Relaxed surfaces of FeNi4O5 (I4/m)

Miller indices refer to the conventional cell with roughly a = 6.7 Å, c = 4.2 Å. A slab's termination, or an adsorbate's site, needn't be the most stable one. Unless it was free, the lattice is the bulk crystal's, which may come from another functional.

A (310) slab with OH added as an adsorbate (8 Fe, 1 H, 32 Ni and 41 O atoms, net moment 1 μB), relaxed in r2SCAN with the first 20 atoms held:
82
Lattice="8.2945 0 0 2.0499 10.533 0 0 0 20.5586" pbc="T T F"
Fe 4.141 8.449 5.838
Fe 8.289 8.45 5.842
Ni 0.008 0.046 5.907
Ni 4.157 0.047 5.908
O 2.082 0.086 5.921
O 6.228 0.088 5.929
Ni 2.074 2.138 5.909
O 4.142 2.147 5.865
Ni 6.222 2.138 5.916
O 8.29 2.147 5.866
O 2.072 4.222 5.934
Ni 4.15 4.217 5.933
O 6.221 4.222 5.937
Ni 8.297 4.216 5.936
Ni 2.074 6.296 5.91
O 4.146 6.275 5.905
Ni 6.223 6.296 5.911
O 8.293 6.274 5.912
O 2.06 8.434 5.863
O 6.211 8.434 5.865
O 2.058 6.351 7.947
O 6.206 6.35 7.947
O 0.011 0 7.966
Ni 2.087 0.017 7.964
O 4.164 0 7.968
Ni 6.234 0.018 7.97
Fe 4.145 2.107 7.982
Fe 8.295 2.107 7.983
O 2.075 2.152 7.991
O 6.223 2.15 7.998
Ni 2.067 4.26 7.979
O 4.14 4.281 8.003
Ni 6.214 4.259 7.981
O 8.286 4.282 8.007
Ni 4.136 6.36 7.951
Ni 8.283 6.359 7.956
O 4.139 8.449 8.005
Ni 2.066 8.458 7.959
Ni 6.214 8.457 7.961
O 8.285 8.45 8.011
O 2.086 0.058 10.018
O 6.239 0.057 10.037
Ni 0.039 0.052 10.084
Ni 4.136 0.055 10.083
Ni 2.089 2.129 10.104
Ni 6.235 2.136 10.11
O 4.169 2.167 10.115
O 8.308 2.168 10.112
O 2.082 4.23 10.076
Ni 4.155 4.247 10.094
O 6.231 4.218 10.083
Ni 8.303 4.25 10.095
Fe 2.08 6.405 10.081
O 4.146 6.369 10.076
Fe 6.222 6.4 10.082
O 8.296 6.38 10.086
O 2.06 8.5 10.066
Ni 4.138 8.523 10.079
O 6.215 8.502 10.072
Ni 8.285 8.515 10.081
O 0.099 0.07 12.123
O 4.076 0.066 12.12
O 2.075 2.179 12.131
Ni 8.307 2.176 12.145
Ni 2.072 4.275 12.135
O 4.156 4.276 12.139
Ni 6.219 4.274 12.139
O 8.289 4.276 12.139
Ni 2.079 8.488 12.135
O 4.136 8.463 12.111
Ni 6.198 8.493 12.139
Fe 6.222 0.051 12.203
O 6.223 2.117 12.171
Ni 4.13 2.175 12.153
O 2.072 6.359 12.199
Ni 4.148 6.379 12.153
O 6.231 6.366 12.197
Ni 8.293 6.384 12.16
O 8.288 8.519 12.154
Fe 2.083 0.047 12.53
O 2.178 0.04 14.365
H 3.424 10.52 14.887

A (310) slab with O added as an adsorbate (8 Fe, 32 Ni and 41 O atoms), relaxed in r2SCAN with the first 20 atoms held:
81
Lattice="8.2945 0 0 2.0499 10.533 0 0 0 20.5586" pbc="T T F"
Fe 4.141 8.449 5.838
Fe 8.289 8.45 5.842
Ni 0.008 0.046 5.907
Ni 4.157 0.047 5.908
O 2.082 0.086 5.921
O 6.228 0.088 5.929
Ni 2.074 2.138 5.909
O 4.142 2.147 5.865
Ni 6.222 2.138 5.916
O 8.29 2.147 5.866
O 2.072 4.222 5.934
Ni 4.15 4.217 5.933
O 6.221 4.222 5.937
Ni 8.297 4.216 5.936
Ni 2.074 6.296 5.91
O 4.146 6.275 5.905
Ni 6.223 6.296 5.911
O 8.293 6.274 5.912
O 2.06 8.434 5.863
O 6.211 8.434 5.865
O 2.052 6.352 7.943
Ni 4.134 6.356 7.949
Ni 2.088 0.011 7.96
Ni 6.237 0.011 7.966
O 2.073 2.147 7.987
Fe 4.143 2.102 7.974
O 6.223 2.146 7.99
Fe 8.294 2.113 7.982
Ni 2.06 4.26 7.976
O 4.139 4.277 7.998
Ni 6.212 4.257 7.981
O 8.278 4.289 8.014
O 6.212 6.366 7.952
Ni 8.279 6.361 7.967
O 4.148 8.449 8.008
O 8.286 8.442 8.025
Ni 2.072 8.457 7.962
Ni 6.219 8.452 7.976
O 2.063 10.532 7.967
O 6.217 10.521 7.973
O 2.097 0.052 10.011
O 6.238 0.058 10.027
Ni 4.156 0.045 10.074
Ni 0.036 0.056 10.078
O 4.164 2.148 10.092
Ni 6.234 2.122 10.091
Ni 2.084 2.15 10.093
O 8.308 2.164 10.107
O 2.062 4.244 10.056
Ni 4.138 4.236 10.086
O 6.221 4.187 10.075
Ni 8.289 4.265 10.126
Fe 6.194 6.348 10.091
Fe 2.037 6.411 10.067
O 4.116 6.356 10.051
O 2.081 8.506 10.065
Ni 4.167 8.482 10.094
Ni 8.294 8.512 10.105
O 8.264 6.386 10.167
O 6.235 8.488 10.15
O 4.073 0.121 12.145
Ni 4.098 2.173 12.133
Ni 8.331 2.196 12.146
O 2.06 2.25 12.131
O 4.092 4.181 12.118
Ni 2.042 4.268 12.129
O 5.896 6.005 12.124
Ni 4.023 6.347 12.144
O 4.176 8.407 12.127
Ni 2.155 8.546 12.139
O 0.134 0.113 12.152
Fe 2.092 0.072 12.209
Fe 6.295 0.104 12.218
O 6.231 2.099 12.172
Ni 6.202 4.105 12.157
O 8.276 4.262 12.164
O 2.084 6.362 12.195
O 8.427 8.661 12.163
Ni 8.453 6.508 12.307
Ni 6.284 8.663 12.251
O 6.708 6.901 12.964

A (310) slab with O added as an adsorbate (8 Fe, 32 Ni and 41 O atoms, net moment 0.6 μB), relaxed in r2SCAN with the first 20 atoms held:
81
Lattice="8.2945 0 0 2.0499 10.533 0 0 0 20.5586" pbc="T T F"
Fe 4.141 8.449 5.838
Fe 8.289 8.45 5.842
Ni 0.008 0.046 5.907
Ni 4.157 0.047 5.908
O 2.082 0.086 5.921
O 6.228 0.088 5.929
Ni 2.074 2.138 5.909
O 4.142 2.147 5.865
Ni 6.222 2.138 5.916
O 8.29 2.147 5.866
O 2.072 4.222 5.934
Ni 4.15 4.217 5.933
O 6.221 4.222 5.937
Ni 8.297 4.216 5.936
Ni 2.074 6.296 5.91
O 4.146 6.275 5.905
Ni 6.223 6.296 5.911
O 8.293 6.274 5.912
O 2.06 8.434 5.863
O 6.211 8.434 5.865
Ni 4.134 6.363 7.949
O 0.008 0.005 7.959
Ni 2.087 0.019 7.964
O 4.167 0.006 7.962
Ni 6.234 0.021 7.971
Fe 4.141 2.113 7.984
Fe 8.296 2.112 7.985
O 2.075 2.159 7.985
O 6.223 2.154 7.994
Ni 2.066 4.263 7.981
O 4.14 4.278 7.999
Ni 6.215 4.261 7.984
O 8.285 4.282 8.004
O 2.057 6.361 7.95
O 6.205 6.357 7.955
Ni 8.282 6.363 7.959
Ni 2.067 8.462 7.962
O 4.138 8.451 8
Ni 6.214 8.461 7.963
O 8.285 8.455 8.008
O 2.087 0.062 9.997
O 6.236 0.059 10.038
Ni 0.042 0.053 10.082
Ni 4.131 0.055 10.084
Ni 2.09 2.127 10.11
Ni 6.238 2.141 10.113
O 4.173 2.166 10.108
O 8.306 2.174 10.108
O 2.085 4.243 10.066
Ni 4.157 4.244 10.096
O 6.233 4.226 10.08
Ni 8.306 4.251 10.1
Fe 2.086 6.39 10.086
O 4.146 6.362 10.061
Fe 6.217 6.386 10.088
O 8.299 6.383 10.078
O 2.058 8.495 10.069
Ni 4.137 8.53 10.083
O 6.217 8.497 10.067
Ni 8.285 8.514 10.083
O 0.026 0.064 12.098
O 4.148 0.064 12.099
O 2.078 2.222 12.117
Ni 2.074 4.275 12.138
O 4.164 4.278 12.132
Ni 6.224 4.27 12.145
O 8.288 4.283 12.133
Ni 4.152 6.383 12.148
O 4.143 8.43 12.097
Ni 2.093 8.506 12.145
Ni 6.191 8.506 12.141
Fe 6.23 0.06 12.188
O 6.225 2.129 12.165
Ni 4.123 2.168 12.16
Ni 8.324 2.16 12.16
O 2.072 6.385 12.172
O 6.243 6.379 12.168
Ni 8.3 6.39 12.157
O 8.289 8.516 12.15
Fe 2.088 0.055 12.622
O 2.102 0.042 14.296

A (310) slab with O added as an adsorbate (8 Fe, 32 Ni and 41 O atoms, net moment 0.8 μB), relaxed in r2SCAN with the first 20 atoms held:
81
Lattice="8.2945 0 0 2.0499 10.533 0 0 0 20.5586" pbc="T T F"
Fe 4.141 8.449 5.838
Fe 8.289 8.45 5.842
Ni 0.008 0.046 5.907
Ni 4.157 0.047 5.908
O 2.082 0.086 5.921
O 6.228 0.088 5.929
Ni 2.074 2.138 5.909
O 4.142 2.147 5.865
Ni 6.222 2.138 5.916
O 8.29 2.147 5.866
O 2.072 4.222 5.934
Ni 4.15 4.217 5.933
O 6.221 4.222 5.937
Ni 8.297 4.216 5.936
Ni 2.074 6.296 5.91
O 4.146 6.275 5.905
Ni 6.223 6.296 5.911
O 8.293 6.274 5.912
O 2.06 8.434 5.863
O 6.211 8.434 5.865
O 2.06 6.356 7.944
O 0.011 0.004 7.962
Ni 2.087 0.013 7.968
O 4.165 0.006 7.96
Ni 6.235 0.015 7.972
Fe 4.14 2.107 7.984
O 6.222 2.15 7.987
Fe 8.295 2.106 7.985
O 2.075 2.153 7.982
Ni 2.066 4.253 7.981
O 4.14 4.268 7.994
Ni 6.214 4.252 7.983
O 8.284 4.269 7.997
Ni 4.13 6.358 7.952
O 6.207 6.363 7.987
Ni 8.29 6.356 7.956
O 4.138 8.446 7.995
Ni 2.068 8.458 7.961
Ni 6.213 8.466 7.96
O 8.287 8.452 7.997
O 2.086 0.049 10.001
O 6.239 0.047 10.027
O 4.105 6.343 10.049
O 8.337 6.354 10.049
O 6.217 8.495 10.049
Ni 0.031 0.039 10.09
Ni 4.14 0.044 10.092
Ni 2.09 2.106 10.116
O 4.171 2.148 10.106
Ni 6.236 2.134 10.11
O 8.307 2.151 10.105
O 2.082 4.22 10.062
Ni 4.149 4.232 10.092
O 6.23 4.225 10.059
Ni 8.309 4.233 10.092
Fe 2.08 6.371 10.086
Fe 6.217 6.365 10.082
O 2.062 8.487 10.066
Ni 4.137 8.518 10.081
Ni 8.288 8.487 10.075
O 4.237 0.047 12.118
O 8.242 0.044 12.127
O 2.076 2.185 12.122
O 6.227 2.212 12.144
Ni 2.076 4.248 12.138
O 4.149 4.267 12.125
Ni 6.218 4.254 12.13
O 8.297 4.271 12.124
Ni 4.137 6.373 12.128
O 6.226 6.363 12.089
Ni 8.307 6.36 12.133
O 4.147 8.425 12.093
O 8.283 8.406 12.114
Ni 2.079 8.481 12.144
Ni 6.203 8.486 12.124
Fe 6.233 0.048 12.19
Ni 4.138 2.16 12.162
Ni 8.308 2.162 12.16
O 2.08 6.366 12.163
Fe 2.081 0.045 12.669
O 4.175 10.529 14.352

A (310) slab (8 Fe, 32 Ni and 40 O atoms), relaxed in r2SCAN with the first 20 atoms held:
80
Lattice="8.2945 0 0 2.0499 10.533 0 0 0 20.5586" pbc="T T F"
Fe 4.141 8.449 5.838
Fe 8.289 8.45 5.842
Ni 0.008 0.046 5.907
Ni 4.157 0.047 5.908
O 2.082 0.086 5.921
O 6.228 0.088 5.929
Ni 2.074 2.138 5.909
O 4.142 2.147 5.865
Ni 6.222 2.138 5.916
O 8.29 2.147 5.866
O 2.072 4.222 5.934
Ni 4.15 4.217 5.933
O 6.221 4.222 5.937
Ni 8.297 4.216 5.936
Ni 2.074 6.296 5.91
O 4.146 6.275 5.905
Ni 6.223 6.296 5.911
O 8.293 6.274 5.912
O 2.06 8.434 5.863
O 6.211 8.434 5.865
O 2.059 6.351 7.947
O 6.204 6.354 7.944
O 0.018 0 7.975
Ni 2.087 0.019 7.967
O 4.157 0 7.97
Ni 6.233 0.017 7.968
O 2.075 2.147 7.997
Fe 4.147 2.108 7.984
O 6.223 2.149 7.998
Fe 8.293 2.106 7.984
Ni 2.067 4.259 7.979
O 4.137 4.282 8.004
Ni 6.213 4.262 7.979
O 8.287 4.277 8.004
Ni 4.135 6.361 7.952
Ni 8.282 6.357 7.951
Ni 2.067 8.458 7.961
O 4.138 8.455 8.011
Ni 6.213 8.459 7.961
O 8.286 8.453 8.007
O 2.09 0.06 10.045
O 6.237 0.056 10.024
Ni 4.173 0.056 10.091
Ni 8.296 0.054 10.091
Ni 2.087 2.14 10.114
O 4.163 2.167 10.118
Ni 6.234 2.155 10.112
O 8.313 2.16 10.121
O 2.083 4.218 10.077
O 6.229 4.241 10.065
Ni 8.302 4.247 10.092
Ni 4.154 4.255 10.094
Fe 2.075 6.4 10.083
O 4.146 6.385 10.079
Fe 6.224 6.409 10.08
O 8.294 6.359 10.066
O 2.066 8.508 10.074
Ni 4.137 8.515 10.085
O 6.207 8.509 10.074
Ni 8.285 8.493 10.081
Ni 2.073 4.278 12.136
O 4.129 4.288 12.136
Ni 6.212 4.303 12.134
O 8.311 4.28 12.138
Ni 8.295 6.364 12.15
O 8.285 8.388 12.117
Ni 2.041 8.484 12.143
Ni 6.228 8.481 12.145
Fe 2.072 0.056 12.217
O 4.237 0.078 12.155
Fe 6.221 0.06 12.22
O 8.215 0.071 12.179
O 2.072 2.127 12.176
Ni 4.161 2.193 12.153
Ni 8.27 2.196 12.155
O 6.219 2.273 12.151
O 2.092 6.363 12.197
Ni 4.141 6.391 12.157
O 6.206 6.373 12.201
O 4.134 8.52 12.159

A (310) slab with O2H added as an adsorbate (8 Fe, 1 H, 32 Ni and 42 O atoms, net moment 0.3 μB), relaxed in r2SCAN with the first 20 atoms held:
83
Lattice="8.2945 0 0 2.0499 10.533 0 0 0 20.5586" pbc="T T F"
Fe 4.141 8.449 5.838
Fe 8.289 8.45 5.842
Ni 0.008 0.046 5.907
Ni 4.157 0.047 5.908
O 2.082 0.086 5.921
O 6.228 0.088 5.929
Ni 2.074 2.138 5.909
O 4.142 2.147 5.865
Ni 6.222 2.138 5.916
O 8.29 2.147 5.866
O 2.072 4.222 5.934
Ni 4.15 4.217 5.933
O 6.221 4.222 5.937
Ni 8.297 4.216 5.936
Ni 2.074 6.296 5.91
O 4.146 6.275 5.905
Ni 6.223 6.296 5.911
O 8.293 6.274 5.912
O 2.06 8.434 5.863
O 6.211 8.434 5.865
O 6.212 6.352 7.949
Ni 2.087 0.016 7.962
O 4.163 0.004 7.963
Ni 6.229 0.013 7.97
Fe 4.14 2.106 7.982
O 6.219 2.149 7.992
Fe 8.293 2.11 7.981
O 2.074 2.162 7.992
Ni 2.067 4.266 7.983
O 4.138 4.269 7.999
Ni 6.214 4.258 7.982
O 8.287 4.279 8.005
O 2.068 6.36 7.954
Ni 4.14 6.357 7.95
Ni 8.287 6.36 7.963
O 4.139 8.45 7.998
O 8.284 8.448 8.01
Ni 2.066 8.452 7.959
Ni 6.215 8.457 7.962
O 2.057 10.531 7.957
O 6.219 0.049 10.029
O 2.082 0.055 9.996
Ni 0.03 0.034 10.058
Ni 4.123 0.044 10.1
Ni 2.081 2.121 10.118
Ni 6.23 2.127 10.107
O 4.155 2.156 10.11
O 8.309 2.174 10.093
Ni 4.157 4.238 10.095
O 6.227 4.206 10.078
Ni 8.294 4.25 10.1
O 2.08 4.278 10.08
O 4.184 6.344 10.054
Fe 2.064 6.388 10.108
Fe 6.221 6.381 10.089
O 8.259 6.368 10.093
O 2.051 8.439 10.071
Ni 4.134 8.502 10.069
O 6.218 8.498 10.063
Ni 8.286 8.501 10.09
O 0.022 0.092 12.031
Ni 8.295 2.156 12.136
O 4.149 4.259 12.139
Ni 6.217 4.257 12.142
O 8.286 4.262 12.14
Ni 4.148 6.359 12.131
O 4.176 8.4 12.064
Ni 6.2 8.479 12.128
Fe 6.222 0.038 12.19
O 4.08 0.055 12.158
O 6.205 2.122 12.159
O 2.066 2.184 12.15
Ni 4.117 2.158 12.156
Ni 2.064 4.26 12.151
O 6.231 6.347 12.185
O 2.073 6.353 12.199
Ni 8.29 6.384 12.168
O 8.276 8.51 12.158
Ni 2.119 8.515 12.269
Fe 2.044 0.006 12.515
O 2.461 9.079 14.229
O 3.598 10.08 14.29
H 2.812 8.412 14.833

A (310) slab with O2H added as an adsorbate (8 Fe, 1 H, 32 Ni and 42 O atoms, net moment 0.2 μB), relaxed in r2SCAN with the first 20 atoms held:
83
Lattice="8.2945 0 0 2.0499 10.533 0 0 0 20.5586" pbc="T T F"
Fe 4.141 8.449 5.838
Fe 8.289 8.45 5.842
Ni 0.008 0.046 5.907
Ni 4.157 0.047 5.908
O 2.082 0.086 5.921
O 6.228 0.088 5.929
Ni 2.074 2.138 5.909
O 4.142 2.147 5.865
Ni 6.222 2.138 5.916
O 8.29 2.147 5.866
O 2.072 4.222 5.934
Ni 4.15 4.217 5.933
O 6.221 4.222 5.937
Ni 8.297 4.216 5.936
Ni 2.074 6.296 5.91
O 4.146 6.275 5.905
Ni 6.223 6.296 5.911
O 8.293 6.274 5.912
O 2.06 8.434 5.863
O 6.211 8.434 5.865
O 2.058 6.356 7.947
O 0.011 0.003 7.961
Ni 2.088 0.013 7.961
O 4.168 0.004 7.958
Ni 6.239 0.017 7.971
Fe 4.143 2.111 7.993
Fe 8.292 2.107 7.983
O 2.072 2.154 7.983
O 6.225 2.151 7.995
Ni 2.066 4.259 7.979
O 4.14 4.275 8.003
Ni 6.212 4.255 7.984
O 8.283 4.276 8.002
Ni 4.133 6.358 7.953
O 6.204 6.353 7.959
Ni 8.283 6.358 7.957
O 4.14 8.445 8.002
O 8.289 8.45 8.007
Ni 2.07 8.459 7.961
Ni 6.215 8.457 7.959
O 6.253 0.049 10.032
O 2.089 0.05 9.992
Ni 0.05 0.047 10.096
Ni 4.144 0.051 10.066
Ni 2.094 2.126 10.095
Ni 6.226 2.13 10.122
O 4.172 2.168 10.134
O 8.301 2.161 10.095
O 2.08 4.243 10.059
Ni 4.153 4.231 10.109
O 6.23 4.22 10.08
Ni 8.302 4.243 10.094
Fe 2.084 6.392 10.083
O 4.139 6.366 10.068
Fe 6.221 6.372 10.084
O 8.31 6.374 10.075
O 2.071 8.493 10.07
Ni 4.146 8.522 10.092
O 6.221 8.481 10.052
Ni 8.293 8.507 10.078
O 6.195 10.531 12.049
O 0.094 0.056 12.142
O 2.031 2.229 12.085
Ni 8.307 2.17 12.139
Ni 6.212 4.249 12.142
Ni 2.071 4.272 12.122
O 8.279 4.284 12.132
Ni 4.154 6.372 12.15
O 4.152 8.447 12.141
Ni 2.098 8.492 12.145
Ni 6.211 8.484 12.118
O 8.306 8.5 12.146
Fe 6.24 0.053 12.19
O 6.237 2.114 12.172
O 4.155 4.287 12.151
O 2.078 6.369 12.186
O 6.244 6.366 12.161
Ni 8.304 6.38 12.152
Ni 4.097 2.11 12.267
Fe 2.119 0.086 12.525
O 3.737 1.554 14.244
O 2.621 0.543 14.303
H 3.358 2.239 14.811

A (310) slab with O2H added as an adsorbate (8 Fe, 1 H, 32 Ni and 42 O atoms, net moment 0.4 μB), relaxed in r2SCAN with the first 20 atoms held:
83
Lattice="8.2945 0 0 2.0499 10.533 0 0 0 20.5586" pbc="T T F"
Fe 4.141 8.449 5.838
Fe 8.289 8.45 5.842
Ni 0.008 0.046 5.907
Ni 4.157 0.047 5.908
O 2.082 0.086 5.921
O 6.228 0.088 5.929
Ni 2.074 2.138 5.909
O 4.142 2.147 5.865
Ni 6.222 2.138 5.916
O 8.29 2.147 5.866
O 2.072 4.222 5.934
Ni 4.15 4.217 5.933
O 6.221 4.222 5.937
Ni 8.297 4.216 5.936
Ni 2.074 6.296 5.91
O 4.146 6.275 5.905
Ni 6.223 6.296 5.911
O 8.293 6.274 5.912
O 2.06 8.434 5.863
O 6.211 8.434 5.865
O 2.058 6.356 7.95
O 0.01 0.003 7.957
Ni 2.089 0.013 7.962
O 4.165 0.002 7.965
Ni 6.232 0.017 7.97
Fe 4.149 2.108 7.981
Fe 8.294 2.109 7.992
O 2.074 2.152 7.981
O 6.228 2.15 7.996
Ni 2.068 4.258 7.978
O 4.142 4.276 7.999
Ni 6.217 4.257 7.984
O 8.287 4.276 8.005
Ni 4.135 6.359 7.953
O 6.205 6.353 7.952
Ni 8.281 6.357 7.956
O 4.139 8.446 8.004
O 8.284 8.449 8.007
Ni 2.067 8.458 7.958
Ni 6.212 8.458 7.964
O 2.092 0.05 10
O 6.227 0.048 10.029
Ni 0.036 0.05 10.068
Ni 4.132 0.05 10.098
Ni 2.091 2.129 10.088
Ni 6.253 2.131 10.122
O 4.185 2.156 10.096
O 8.308 2.17 10.133
O 2.093 4.243 10.059
Ni 4.165 4.242 10.093
O 6.237 4.22 10.081
Ni 8.311 4.233 10.109
Fe 2.082 6.381 10.081
O 4.154 6.368 10.072
Fe 6.226 6.383 10.087
O 8.296 6.374 10.073
O 2.062 8.482 10.056
Ni 4.136 8.521 10.093
O 6.211 8.496 10.072
Ni 8.284 8.506 10.078
O 0.038 0.007 12.053
O 2.129 2.223 12.066
Ni 4.147 2.174 12.142
Ni 2.08 4.265 12.128
O 4.175 4.281 12.13
Ni 6.243 4.253 12.143
O 8.301 4.291 12.141
O 4.141 8.449 12.145
Ni 2.078 8.48 12.124
Ni 6.194 8.489 12.136
O 8.279 8.498 12.146
O 4.085 0.05 12.159
Fe 6.22 0.051 12.181
O 6.219 2.112 12.18
O 2.083 6.371 12.173
Ni 4.158 6.373 12.152
O 6.239 6.366 12.181
Ni 8.301 6.373 12.154
Ni 8.368 2.112 12.266
Fe 2.054 0.095 12.506
O 0.62 1.733 14.246
O 1.585 0.585 14.296
H 8.226 1.38 14.826

A (310) slab with O2H added as an adsorbate (8 Fe, 1 H, 32 Ni and 42 O atoms, net moment 0.3 μB), relaxed in r2SCAN with the first 20 atoms held:
83
Lattice="8.2945 0 0 2.0499 10.533 0 0 0 20.5586" pbc="T T F"
Fe 4.141 8.449 5.838
Fe 8.289 8.45 5.842
Ni 0.008 0.046 5.907
Ni 4.157 0.047 5.908
O 2.082 0.086 5.921
O 6.228 0.088 5.929
Ni 2.074 2.138 5.909
O 4.142 2.147 5.865
Ni 6.222 2.138 5.916
O 8.29 2.147 5.866
O 2.072 4.222 5.934
Ni 4.15 4.217 5.933
O 6.221 4.222 5.937
Ni 8.297 4.216 5.936
Ni 2.074 6.296 5.91
O 4.146 6.275 5.905
Ni 6.223 6.296 5.911
O 8.293 6.274 5.912
O 2.06 8.434 5.863
O 6.211 8.434 5.865
O 6.213 6.351 7.948
Ni 2.087 0.015 7.962
O 4.163 0.003 7.963
Ni 6.229 0.013 7.97
Fe 4.14 2.106 7.982
O 6.219 2.149 7.992
Fe 8.293 2.11 7.981
O 2.074 2.163 7.993
Ni 2.066 4.266 7.983
O 4.138 4.269 8
Ni 6.213 4.258 7.982
O 8.287 4.279 8.005
O 2.068 6.36 7.953
Ni 4.14 6.356 7.95
Ni 8.286 6.359 7.962
O 4.139 8.45 7.996
O 8.284 8.447 8.01
Ni 2.066 8.452 7.958
Ni 6.215 8.457 7.961
O 2.057 10.531 7.957
O 6.219 0.049 10.028
O 2.08 0.054 9.995
Ni 0.028 0.033 10.058
Ni 4.123 0.043 10.099
Ni 2.08 2.12 10.118
Ni 6.228 2.127 10.106
O 4.153 2.154 10.11
O 8.308 2.173 10.093
Ni 4.157 4.239 10.094
O 6.226 4.205 10.078
Ni 8.294 4.249 10.101
O 2.079 4.279 10.081
O 4.183 6.346 10.053
Fe 2.061 6.388 10.108
Fe 6.222 6.382 10.088
O 8.26 6.365 10.095
O 2.05 8.437 10.069
Ni 4.134 8.499 10.067
O 6.217 8.497 10.063
Ni 8.285 8.501 10.089
O 0.022 0.091 12.032
Ni 8.292 2.157 12.136
O 4.15 4.256 12.137
Ni 6.216 4.256 12.142
O 8.283 4.26 12.141
Ni 4.149 6.357 12.128
O 4.176 8.401 12.061
Ni 6.202 8.477 12.128
Fe 6.219 0.038 12.188
O 4.077 0.054 12.157
O 6.204 2.12 12.158
O 2.063 2.182 12.151
Ni 4.116 2.158 12.154
Ni 2.063 4.261 12.151
O 2.078 6.35 12.202
O 6.229 6.347 12.186
Ni 8.291 6.382 12.169
O 8.278 8.51 12.155
Ni 2.118 8.518 12.263
Fe 2.041 0.002 12.511
O 2.488 9.049 14.231
O 3.602 10.065 14.29
H 2.897 8.341 14.745

A (310) slab (8 Fe, 32 Ni and 40 O atoms), relaxed in r2SCAN with the first 20 atoms held:
80
Lattice="8.2945 0 0 2.0499 10.533 0 0 0 20.5586" pbc="T T F"
Fe 4.141 8.449 5.838
Fe 8.289 8.45 5.842
Ni 0.008 0.046 5.907
Ni 4.157 0.047 5.908
O 2.082 0.086 5.921
O 6.228 0.088 5.929
Ni 2.074 2.138 5.909
O 4.142 2.147 5.865
Ni 6.222 2.138 5.916
O 8.29 2.147 5.866
O 2.072 4.222 5.934
Ni 4.15 4.217 5.933
O 6.221 4.222 5.937
Ni 8.297 4.216 5.936
Ni 2.074 6.296 5.91
O 4.146 6.275 5.905
Ni 6.223 6.296 5.911
O 8.293 6.274 5.912
O 2.06 8.434 5.863
O 6.211 8.434 5.865
Ni 2.085 0.016 7.936
O 6.206 6.349 7.95
O 2.057 6.351 7.949
Ni 6.234 0.018 7.973
Fe 4.142 2.104 7.984
Fe 8.295 2.105 7.986
O 2.074 2.164 7.991
O 6.222 2.151 8.003
Ni 2.066 4.26 7.981
O 4.14 4.279 8.008
Ni 6.213 4.259 7.982
O 8.285 4.281 8.01
Ni 4.135 6.358 7.953
Ni 8.283 6.359 7.957
O 4.138 8.434 8.003
O 8.285 8.449 8.017
Ni 2.066 8.458 7.962
Ni 6.213 8.458 7.963
O 2.051 10.532 7.965
O 6.224 10.532 7.968
O 2.09 0.052 9.92
Ni 0.044 0.052 10.091
Ni 4.131 0.055 10.092
O 6.235 0.058 10.053
Ni 2.088 2.121 10.112
Ni 6.233 2.136 10.115
O 4.163 2.16 10.124
O 8.312 2.162 10.123
O 2.082 4.219 10.086
Ni 4.153 4.247 10.097
O 6.229 4.219 10.086
Ni 8.302 4.248 10.099
Fe 2.079 6.403 10.085
O 4.146 6.374 10.086
Fe 6.221 6.405 10.085
O 8.294 6.379 10.089
O 2.062 8.506 10.078
Ni 4.136 8.527 10.083
O 6.212 8.506 10.08
Ni 8.285 8.516 10.087
Ni 2.069 4.28 12.142
O 4.154 4.276 12.145
Ni 6.218 4.278 12.141
O 8.287 4.277 12.145
O 4.136 8.467 12.149
Ni 6.199 8.491 12.15
O 0.095 0.073 12.163
O 4.069 0.07 12.178
Fe 6.224 0.051 12.22
O 6.22 2.127 12.179
O 2.074 2.177 12.181
Ni 4.134 2.184 12.16
Ni 8.298 2.181 12.156
O 2.07 6.364 12.207
Ni 4.145 6.382 12.16
O 6.23 6.365 12.206
Ni 8.292 6.385 12.163
Ni 2.075 8.486 12.151
O 8.286 8.512 12.162
Fe 2.077 0.062 12.404

A (310) slab with OH added as an adsorbate (8 Fe, 1 H, 32 Ni and 41 O atoms), relaxed in r2SCAN with the first 20 atoms held:
82
Lattice="8.2945 0 0 2.0499 10.533 0 0 0 20.5586" pbc="T T F"
Fe 4.141 8.449 5.838
Fe 8.289 8.45 5.842
Ni 0.008 0.046 5.907
Ni 4.157 0.047 5.908
O 2.082 0.086 5.921
O 6.228 0.088 5.929
Ni 2.074 2.138 5.909
O 4.142 2.147 5.865
Ni 6.222 2.138 5.916
O 8.29 2.147 5.866
O 2.072 4.222 5.934
Ni 4.15 4.217 5.933
O 6.221 4.222 5.937
Ni 8.297 4.216 5.936
Ni 2.074 6.296 5.91
O 4.146 6.275 5.905
Ni 6.223 6.296 5.911
O 8.293 6.274 5.912
O 2.06 8.434 5.863
O 6.211 8.434 5.865
O 2.061 6.359 7.943
O 0.012 0.003 7.965
Ni 2.086 0.014 7.964
O 4.162 0.008 7.965
Ni 6.236 0.016 7.971
O 2.074 2.143 7.987
Fe 4.145 2.113 7.983
O 6.223 2.145 7.991
Fe 8.292 2.11 7.986
Ni 2.066 4.255 7.979
O 4.137 4.269 7.994
Ni 6.214 4.251 7.989
O 8.286 4.273 7.998
Ni 4.13 6.353 7.95
O 6.207 6.367 7.989
Ni 8.291 6.357 7.958
Ni 2.067 8.458 7.959
O 4.137 8.452 7.994
Ni 6.215 8.463 7.959
O 8.289 8.452 8.001
O 2.088 0.042 10.02
O 6.234 0.041 10.03
O 2.082 4.227 10.048
O 6.215 8.502 10.039
Ni 0.022 0.045 10.091
Ni 4.152 0.045 10.082
Ni 2.085 2.144 10.11
O 4.162 2.138 10.11
Ni 6.234 2.141 10.119
O 8.312 2.142 10.113
Ni 4.164 4.23 10.101
O 6.224 4.216 10.061
Ni 8.29 4.24 10.095
O 4.103 6.347 10.051
Fe 6.223 6.325 10.086
Fe 2.072 6.366 10.088
O 8.335 6.383 10.06
O 2.064 8.497 10.063
Ni 4.138 8.474 10.067
Ni 8.286 8.497 10.074
O 6.217 2.036 12.134
O 2.078 2.221 12.141
Ni 2.07 4.278 12.133
O 4.114 4.269 12.118
O 8.338 4.28 12.084
Ni 4.157 6.337 12.138
O 6.238 6.434 12.06
O 4.137 8.386 12.102
Ni 2.083 8.461 12.13
Ni 6.192 8.477 12.102
O 8.289 8.514 12.145
O 0.097 0.047 12.15
O 4.067 0.036 12.159
Fe 6.231 0.037 12.204
Fe 2.077 0.061 12.193
Ni 4.148 2.197 12.159
Ni 8.291 2.206 12.168
O 2.062 6.391 12.169
Ni 8.284 6.351 12.16
Ni 6.231 4.25 12.39
O 6.424 4.268 14.247
H 5.578 4.273 14.705
